Relaxed point defects in Hf2BN (Cmcm)

Each is one defect in a periodic cell, named by the atoms that it adds and removes. Nearby atoms may have rearranged, and its site needn't be the most stable one. Unless it was free, the lattice is the bulk crystal's, which may come from another functional.

Se in place of one N atom (B18Hf36N17Se), relaxed in r2SCAN:
72
Lattice="0 0 9.539 5.0027 -9.2581 0 20.0108 -18.5162 0" pbc="T T T"
N 21.684 -24.239 0.795
Hf 21.681 -22.046 0.795
B 18.316 -19.048 0.795
Hf 16.682 -17.196 0.795
N 13.335 -14.981 0.795
Hf 13.338 -12.788 0.795
Hf 10.005 -12.516 0.795
B 6.697 -9.79 0.795
B 10.005 -9.769 0.795
Hf 5.003 -8.132 0.795
Hf 8.331 -7.938 0.795
Se 5.003 -5.729 0.795
N 20.011 -22.053 2.387
Hf 20.011 -19.873 2.399
Hf 16.675 -19.845 2.4
B 18.333 -18.077 2.393
B 15.008 -18.04 2.386
Hf 15.008 -14.966 2.371
N 11.711 -12.778 2.413
Hf 8.339 -10.587 2.4
B 6.68 -8.819 2.393
N 3.298 -3.52 2.413
Hf 11.845 -14.937 2.531
Hf 3.163 -5.679 2.531
N 21.613 -24.242 4.024
Hf 21.665 -22.039 3.991
B 18.341 -18.998 3.98
Hf 16.669 -17.198 3.985
N 13.406 -14.984 4.024
Hf 10.005 -12.808 3.972
Hf 13.354 -12.781 3.991
B 6.673 -9.74 3.98
B 10.005 -9.726 3.983
Hf 5.003 -7.926 3.969
Hf 8.344 -7.94 3.985
N 5.003 -5.724 3.953
N 20.011 -22.04 5.564
Hf 16.668 -19.854 5.564
Hf 20.011 -19.842 5.564
B 15.008 -18.065 5.564
B 18.343 -18.051 5.564
Hf 11.663 -14.956 5.564
Hf 15.008 -14.939 5.564
N 11.673 -12.786 5.564
Hf 8.345 -10.596 5.564
B 6.671 -8.793 5.564
Hf 3.345 -5.698 5.564
N 3.335 -3.527 5.564
N 21.613 -24.242 7.105
Hf 21.665 -22.039 7.138
B 18.341 -18.998 7.148
Hf 16.669 -17.198 7.144
N 13.406 -14.984 7.105
Hf 13.354 -12.781 7.138
B 6.673 -9.74 7.148
B 10.005 -9.726 7.146
Hf 8.344 -7.94 7.144
Hf 10.005 -12.808 7.157
Hf 5.003 -7.926 7.16
N 5.003 -5.724 7.175
Hf 11.845 -14.937 8.598
Hf 3.163 -5.679 8.598
N 20.011 -22.053 8.742
Hf 20.011 -19.873 8.73
Hf 16.675 -19.845 8.729
B 18.333 -18.077 8.735
B 15.008 -18.04 8.743
N 11.711 -12.778 8.716
Hf 8.339 -10.587 8.729
B 6.68 -8.819 8.735
N 3.298 -3.52 8.716
Hf 15.008 -14.966 8.758
